Relaxed point defects in InGaSb2 (P-4m2)

Each is one defect in a periodic cell, named by the atoms that it adds and removes. Nearby atoms may have rearranged, and its site needn't be the most stable one. Unless it was free, the lattice is the bulk crystal's, which may come from another functional.

One interstitial S atom (Ga12In12SSb24, charge -1, atomic moments summing to 0.6 μB), relaxed in r2SCAN+rVV10:
49
Lattice="-4.4547 -8.9094 -6.3464 4.4547 -8.9094 6.3464 -8.9094 4.4547 6.3464" pbc="T T T"
Ga -6.767 -6.641 -3.168
Sb -2.227 -13.279 -1.792
Sb -2.25 -4.562 -1.775
Sb -6.654 -8.894 -1.715
Sb -6.696 -4.434 -1.684
Sb -2.231 -8.924 -1.522
In -0.054 -4.482 -0.058
In -4.396 -13.364 -0.028
In -0.062 -13.344 -0.043
In -8.857 -8.886 0.005
In -8.935 -4.438 0.049
In -4.426 -4.441 -0.017
In -4.485 -8.883 0.088
In 0.034 -8.901 0.09
S -11.149 -4.468 1.537
Sb -0.153 -15.535 1.671
Sb 0.019 -11.159 1.698
Sb -4.45 -11.147 1.687
Sb -8.734 -6.723 1.733
Sb 0.031 -6.652 1.716
Sb -4.427 -6.64 1.735
Sb -0.112 -2.301 1.684
Sb -8.819 -2.156 1.746
Sb -4.457 -2.227 1.7
Ga -11.12 -6.469 3.035
Ga -11.188 -2.484 3.036
Ga -6.687 -11.168 3.112
Ga 2.21 -11.192 3.225
Ga -2.216 -11.14 3.163
Ga -2.19 -6.667 3.187
Ga 2.237 -6.653 3.205
Ga -2.267 -2.252 3.221
Ga -6.632 -2.198 3.243
Ga -6.591 -6.745 3.266
Sb -6.674 -13.385 4.523
Sb -2.201 -8.908 4.635
Sb 2.242 -8.917 4.601
Sb -6.671 -8.993 4.68
Sb -6.69 -4.46 4.672
Sb -2.24 -4.464 4.698
Sb -6.66 0.047 4.672
In -4.424 -8.903 6.335
In 0.044 -8.927 6.323
In -8.891 4.437 6.342
In -4.482 -4.449 6.386
Sb -4.511 -6.696 8.034
Sb -0.032 -6.697 7.996
Sb -4.479 -2.203 8.028
Ga -2.254 -6.695 9.443

One interstitial S atom (Ga12In12SSb24, charge +1, atomic moments summing to 0.5 μB), relaxed in r2SCAN+rVV10:
49
Lattice="-4.4547 -8.9094 -6.3464 4.4547 -8.9094 6.3464 -8.9094 4.4547 6.3464" pbc="T T T"
Ga -7.081 -6.69 -2.984
Sb -2.198 -13.377 -1.663
Sb -6.686 -4.439 -1.655
Sb -6.687 -8.927 -1.646
Sb -2.168 -8.939 -1.614
Sb -2.17 -4.399 -1.625
In -4.427 -13.416 0.049
In -8.916 -8.901 0.027
In -4.437 -8.878 0.015
In -8.908 -4.441 0.041
In -4.428 -4.439 0.008
In 0.034 -4.433 0.107
S -1.525 -15.6 1.385
Sb -4.455 -11.139 1.65
Sb -8.902 -6.675 1.709
Sb -4.394 -6.655 1.682
Sb -8.793 -2.208 1.735
Sb -4.409 -2.229 1.719
Sb -0.037 -11.194 1.758
Sb 0.034 -6.697 1.752
Sb 0.052 -2.169 1.781
Ga -6.672 -11.142 3.108
Ga -6.63 -6.61 3.094
Ga -2.293 -11.153 3.189
Ga 2.18 -11.126 3.208
Ga -11.08 -6.687 3.234
Ga -2.203 -6.693 3.208
Ga -6.595 -2.227 3.221
Ga -2.21 -2.219 3.205
Ga -10.893 -2.22 3.384
Sb -6.581 -13.404 4.537
Sb -6.538 -8.862 4.497
Sb -2.174 -8.93 4.655
Sb 2.253 -8.906 4.675
Sb -6.658 -4.459 4.66
Sb -2.167 -4.454 4.651
Sb -6.706 -0.005 4.695
In -8.745 -8.734 6.16
In -8.789 4.32 6.22
In -4.413 -8.923 6.333
In -4.41 -4.442 6.321
In 0.035 -8.903 6.394
In -8.846 -4.486 6.418
Sb -8.005 -11.097 7.61
Sb -4.605 -6.677 7.993
Sb -4.463 -2.237 8.036
Sb -0.293 -6.705 8.09
Ga -2.473 -6.759 9.512
Ga -6.641 -2.229 9.549

One interstitial Fe atom (FeGa12In12Sb24, charge +2, atomic moments summing to 3.5 μB), relaxed in r2SCAN+rVV10:
49
Lattice="-4.4547 -8.9094 -6.3464 4.4547 -8.9094 6.3464 -8.9094 4.4547 6.3464" pbc="T T T"
Sb -4.453 -6.827 -4.54
Fe -4.514 -9.313 -3.093
Ga -6.746 -6.523 -3.147
Sb -2.249 -13.36 -1.689
Sb -6.738 -8.773 -1.683
Sb -2.206 -8.839 -1.717
Sb -2.232 -4.386 -1.706
Sb -6.676 -4.333 -1.671
In -0.005 -13.479 -0.004
In -8.902 -4.437 0.012
In -4.439 -4.425 0.008
In -4.461 -8.876 0.062
Sb 0.039 -2.41 1.567
Sb -0.01 -11.266 1.735
Sb -4.46 -11.133 1.687
Sb -0.013 -6.774 1.71
Sb -8.897 -6.664 1.684
Sb -4.476 -6.635 1.705
Sb -8.863 -2.203 1.674
Sb -4.425 -2.195 1.68
Ga -2.2 -2.167 3.149
Ga -6.674 -11.115 3.179
Ga -2.244 -11.046 3.181
Ga -11.112 -6.693 3.166
Ga -6.7 -6.688 3.198
Ga -2.244 -6.608 3.17
Ga -6.649 -2.229 3.155
Ga -11.056 -2.129 3.166
Sb -6.649 -13.34 4.645
Sb 2.198 -8.876 4.648
Sb -2.226 -8.826 4.637
Sb -6.705 -4.449 4.629
Sb -2.24 -4.374 4.63
Sb -6.611 0.019 4.58
Sb -6.678 -8.919 4.664
In -8.859 -0.265 6.188
In -4.439 -8.893 6.339
In -4.478 -4.46 6.326
In -0.029 -4.436 6.335
In -0.018 -8.88 6.351
In -8.868 -4.595 6.398
In -4.527 -0.041 6.439
Sb -4.453 -6.671 8.023
Sb -0.016 -6.646 8.024
Sb -4.448 -2.276 8.062
Ga -6.658 -6.625 9.507
Ga -2.235 -6.631 9.5
Ga -6.676 -2.207 9.518
In -4.451 -4.523 12.624

One interstitial Fe atom (FeGa12In12Sb24, charge +4, atomic moments summing to 3.6 μB), relaxed in r2SCAN+rVV10:
49
Lattice="-4.4547 -8.9094 -6.3464 4.4547 -8.9094 6.3464 -8.9094 4.4547 6.3464" pbc="T T T"
Fe -4.439 -8.891 -3.161
Ga -6.699 -6.626 -3.184
Sb -2.246 -13.395 -1.673
Sb -6.679 -8.923 -1.698
Sb -2.188 -8.911 -1.691
Sb -6.648 -4.443 -1.669
Sb -2.199 -4.418 -1.684
In -4.416 -4.459 -0.005
In -8.87 -4.447 0.011
In -8.961 -8.93 0.105
In -4.435 -8.918 0.084
Sb 0.043 -15.568 1.712
Sb -4.446 -11.175 1.731
Sb -8.862 -6.659 1.702
Sb -4.459 -6.66 1.736
Sb -8.863 -2.222 1.686
Sb -4.454 -2.225 1.699
Sb 0.031 -2.239 1.715
Sb 0.014 -11.158 1.758
Sb -0.001 -6.644 1.76
Ga -6.673 -11.143 3.191
Ga -2.222 -11.139 3.185
Ga -11.062 -6.748 3.186
Ga -6.68 -6.7 3.212
Ga -2.238 -6.69 3.191
Ga -2.252 -2.302 3.159
Ga -11.043 -2.167 3.181
Ga -6.666 -2.241 3.184
Sb 2.224 -8.908 4.647
Sb -6.689 -4.459 4.641
Sb -6.59 0.01 4.608
Sb -6.612 -13.36 4.654
Sb -6.624 -8.932 4.654
Sb -2.222 -8.917 4.657
Sb -2.248 -4.478 4.682
In 0.006 -8.913 6.32
In -8.882 -8.794 6.258
In -0.014 -4.464 6.342
In -8.835 -0.098 6.257
In -4.422 -8.893 6.364
In -4.481 -4.465 6.359
In -8.815 -4.445 6.447
Sb 0.005 -6.695 8.046
Sb -4.42 -6.68 8.052
Sb -4.43 -2.267 8.07
Ga -6.627 -6.667 9.516
Ga -2.207 -6.658 9.526
Ga -6.656 -2.232 9.528
In -4.428 -4.447 12.602

One interstitial Fe atom (FeGa12In12Sb24, atomic moments summing to 2.1 μB), loosely relaxed in r2SCAN+rVV10:
49
Lattice="-4.4547 -8.9094 -6.3464 4.4547 -8.9094 6.3464 -8.9094 4.4547 6.3464" pbc="T T T"
Ga -6.681 -6.765 -3.221
Ga -2.207 -6.227 -2.936
Sb -6.68 -4.523 -1.753
Sb -2.223 -13.403 -1.718
Sb -6.689 -8.958 -1.712
Sb -2.214 -8.931 -1.738
Sb -2.234 -4.137 -1.491
In -4.436 -8.975 -0.046
In -8.907 -4.502 -0.042
In -4.553 -4.484 0.061
Sb 0.018 -15.635 1.674
Sb -4.454 -11.183 1.671
Sb -0.014 -11.193 1.665
Sb -4.44 -6.756 1.671
Sb -8.91 -6.72 1.677
Sb 0.003 -6.737 1.664
Sb -8.918 -2.269 1.663
Sb -4.466 -2.244 1.711
Sb 0.039 -2.212 1.721
Fe -11.146 -3.607 2.166
Ga -6.685 -11.168 3.139
Ga -6.668 -6.723 3.149
Ga -2.229 -11.183 3.157
Ga -11.103 -6.709 3.21
Ga -2.213 -6.719 3.155
Ga -6.703 -2.276 3.155
Ga -2.217 -2.266 3.163
Sb -6.682 -13.406 4.6
Sb -6.679 -8.95 4.615
Sb -2.214 -8.952 4.615
Sb 2.217 -8.879 4.612
Sb -6.681 -4.5 4.621
Sb -2.214 -4.496 4.623
Sb -6.701 -0.034 4.615
In -8.901 -8.973 6.315
In -4.448 -8.968 6.305
In 0.001 -8.958 6.327
In -8.916 -4.519 6.311
In -4.45 -4.497 6.313
In 0.008 -4.5 6.329
In -4.471 -0.036 6.32
In -8.827 0.003 6.419
Sb -4.462 -6.731 7.997
Sb -0.013 -6.73 8.012
Sb -4.46 -2.268 8.006
Ga -6.692 -6.594 9.447
Ga -2.238 -6.727 9.484
Ga -6.681 -2.224 9.486
In -4.458 -4.49 12.637

One interstitial Fe atom (FeGa12In12Sb24, charge -2), loosely relaxed in r2SCAN+rVV10:
49
Lattice="-4.4547 -8.9094 -6.3464 4.4547 -8.9094 6.3464 -8.9094 4.4547 6.3464" pbc="T T T"
Fe -4.506 -8.3 -3.54
Ga -2.495 -6.739 -3.289
Ga -6.47 -6.825 -3.211
Sb -2.6 -9.073 -1.879
Sb -6.32 -9.142 -1.775
Sb -2.223 -4.508 -1.763
Sb -2.272 -13.534 -1.741
Sb -6.634 -4.635 -1.659
In -8.71 -8.842 -0.219
In -0.288 -8.545 -0.211
In -8.901 -4.455 0.012
In -4.387 -4.521 0.005
In -0.04 -3.973 0.019
In -0.046 -17.428 0.109
In -4.409 -9.104 0.276
Sb -0.069 -14.985 1.499
Sb -0.073 -10.831 1.614
Sb -8.844 -6.738 1.658
Sb -4.35 -6.729 1.734
Sb -0.03 -6.395 1.651
Sb -9.004 -2.275 1.765
Sb -4.437 -2.33 1.753
Sb -4.43 -11.34 1.885
Sb -0.032 -1.836 1.982
Ga 2.147 -11.193 3.144
Ga -11.077 -6.896 3.144
Ga -6.609 -6.687 3.139
Ga -6.742 -11.278 3.233
Ga -2.137 -6.845 3.245
Ga -6.714 -2.276 3.18
Ga -2.143 -11.315 3.263
Ga -2.255 -2.533 3.312
Sb 2.276 -8.964 4.625
Sb -6.585 -8.939 4.576
Sb -6.755 -13.468 4.745
Sb -2.159 -9.072 4.716
Sb -6.761 -4.488 4.671
Sb -6.695 -0.048 4.692
Sb -2.243 -4.711 4.793
In -8.887 -8.406 6.037
In -4.428 -8.963 6.4
In 0.097 -8.984 6.415
In 0.038 -4.584 6.438
In -4.532 -4.48 6.392
Sb -4.419 -2.167 7.956
Sb -4.491 -6.714 8.068
Sb 0.072 -6.792 8.162
Ga -6.68 -2.34 9.409
Ga -2.236 -6.759 9.54

One interstitial Fe atom (FeGa12In12Sb24, charge -1, atomic moments summing to 2.7 μB), relaxed in r2SCAN+rVV10:
49
Lattice="-4.4547 -8.9094 -6.3464 4.4547 -8.9094 6.3464 -8.9094 4.4547 6.3464" pbc="T T T"
Ga -6.685 -6.761 -3.225
Ga -2.166 -11.217 -3.087
Ga -2.2 -6.258 -2.862
Sb -2.216 -8.957 -1.774
Sb -6.69 -4.524 -1.755
Sb -2.239 -13.461 -1.708
Sb -6.705 -8.955 -1.717
Sb -2.242 -4.1 -1.491
In -4.43 -8.963 -0.073
In -13.305 -4.46 -0.01
In -8.91 -4.499 -0.023
In -4.552 -4.462 0.051
Sb 0.008 -15.592 1.686
Sb -4.445 -11.172 1.653
Sb -0.009 -11.172 1.653
Sb -8.917 -6.72 1.681
Sb -4.426 -6.747 1.654
Sb 0.016 -6.719 1.662
Sb -8.939 -2.276 1.666
Sb -4.47 -2.236 1.722
Sb 0.069 -2.187 1.747
Fe -11.192 -3.602 2.136
Ga -6.679 -11.173 3.12
Ga -6.659 -6.731 3.129
Ga -2.217 -11.189 3.15
Ga -2.197 -6.723 3.151
Ga -6.716 -2.273 3.155
Ga -2.203 -2.266 3.157
Sb -6.669 -13.406 4.588
Sb -6.684 -8.957 4.6
Sb -2.21 -8.958 4.613
Sb 2.26 -8.899 4.639
Sb -6.698 -4.508 4.608
Sb -2.223 -4.499 4.62
Sb -6.726 -0.033 4.619
In -8.904 -8.953 6.31
In -4.454 -8.985 6.299
In 0.02 -8.966 6.318
In -8.935 -4.494 6.302
In -4.467 -4.502 6.304
In -0.004 -4.511 6.337
In -4.488 -0.028 6.314
In -8.843 0.038 6.439
Sb -4.471 -6.739 7.985
Sb -0.023 -6.744 8.01
Sb -4.467 -2.268 7.992
Ga -2.245 -6.733 9.48
Ga -6.685 -6.583 9.455
Ga -6.664 -2.264 9.509

One interstitial Fe atom (FeGa12In12Sb24, charge +1, atomic moments summing to 2.8 μB), relaxed in r2SCAN+rVV10:
49
Lattice="-4.4547 -8.9094 -6.3464 4.4547 -8.9094 6.3464 -8.9094 4.4547 6.3464" pbc="T T T"
Fe -3.449 -8.926 -3.829
Ga -6.772 -6.684 -3.143
Sb -2.245 -13.35 -1.694
Sb -6.704 -8.918 -1.692
Sb -6.687 -4.454 -1.694
Sb -2.248 -4.477 -1.69
Sb -2.22 -8.914 -1.514
In -8.921 -8.91 0.023
In -4.468 -4.464 0.012
In -8.901 -4.443 0.008
In -4.533 -8.908 0.081
Sb -0.101 -15.549 1.695
Sb -4.493 -11.153 1.721
Sb -0.036 -11.158 1.719
Sb -8.91 -6.668 1.694
Sb -4.487 -6.665 1.727
Sb -0.026 -6.656 1.725
Sb -0.108 -2.289 1.708
Sb -8.929 -2.222 1.693
Sb -4.5 -2.234 1.692
Ga 2.194 -11.161 3.184
Ga -6.717 -11.147 3.184
Ga -2.264 -11.136 3.192
Ga -11.115 -6.667 3.182
Ga -6.705 -6.681 3.197
Ga -2.257 -6.687 3.196
Ga 2.208 -6.671 3.185
Ga -11.128 -2.25 3.182
Ga -6.713 -2.222 3.177
Ga -2.316 -2.249 3.215
Sb -6.667 -13.369 4.645
Sb -6.655 -8.919 4.64
Sb 2.191 -8.916 4.637
Sb -6.677 -4.447 4.639
Sb -6.657 0.015 4.624
Sb -2.221 -8.913 4.656
Sb -2.256 -4.468 4.671
In -8.886 -8.867 6.296
In -0.016 -4.439 6.347
In -8.882 -0.046 6.291
In -4.444 -8.897 6.357
In -0.003 -8.911 6.366
In -8.796 -4.451 6.427
In -4.477 -4.455 6.373
Sb -0.045 -6.673 8.027
Sb -4.499 -6.682 8.053
Sb -4.484 -2.225 8.053
Ga -2.263 -6.671 9.503
In -4.472 -4.467 12.618

One interstitial Fe atom (FeGa12In12Sb24, charge +3, atomic moments summing to 4.2 μB), relaxed in r2SCAN+rVV10:
49
Lattice="-4.4547 -8.9094 -6.3464 4.4547 -8.9094 6.3464 -8.9094 4.4547 6.3464" pbc="T T T"
Fe -4.479 -8.907 -3.176
Ga -6.731 -6.63 -3.173
Sb -2.278 -13.396 -1.69
Sb -6.698 -8.92 -1.7
Sb -2.215 -8.913 -1.718
Sb -6.655 -4.442 -1.682
Sb -2.235 -4.428 -1.7
In -4.438 -4.457 0.015
In -8.894 -4.44 -0.013
In -4.449 -8.915 0.091
Sb 0.013 -15.569 1.704
Sb -4.457 -11.169 1.705
Sb -0.016 -11.161 1.745
Sb -8.874 -6.652 1.676
Sb -4.463 -6.661 1.706
Sb -0.021 -6.652 1.745
Sb -8.873 -2.22 1.661
Sb -4.464 -2.221 1.671
Sb 0.012 -2.249 1.699
Ga -6.679 -11.14 3.177
Ga -2.247 -11.134 3.197
Ga -11.066 -6.75 3.167
Ga -6.683 -6.703 3.187
Ga -2.256 -6.69 3.199
Ga -2.275 -2.293 3.165
Ga -11.052 -2.173 3.156
Ga -6.673 -2.243 3.166
Sb -6.646 -13.362 4.636
Sb -6.652 -8.929 4.64
Sb -2.234 -8.913 4.648
Sb 2.193 -8.909 4.642
Sb -6.712 -4.463 4.618
Sb -6.625 0.013 4.585
Sb -2.256 -4.472 4.668
In -8.862 -0.101 6.246
In -4.446 -8.888 6.349
In -0.02 -8.909 6.342
In -8.908 -8.807 6.252
In -4.5 -4.459 6.345
In -8.833 -4.453 6.43
In -0.036 -4.459 6.36
In -4.541 -0.016 6.436
Sb -4.451 -6.675 8.03
Sb -0.011 -6.69 8.021
Sb -4.443 -2.262 8.051
Ga -6.651 -6.669 9.508
Ga -2.228 -6.655 9.497
Ga -6.665 -2.239 9.514
In -4.451 -4.449 12.603
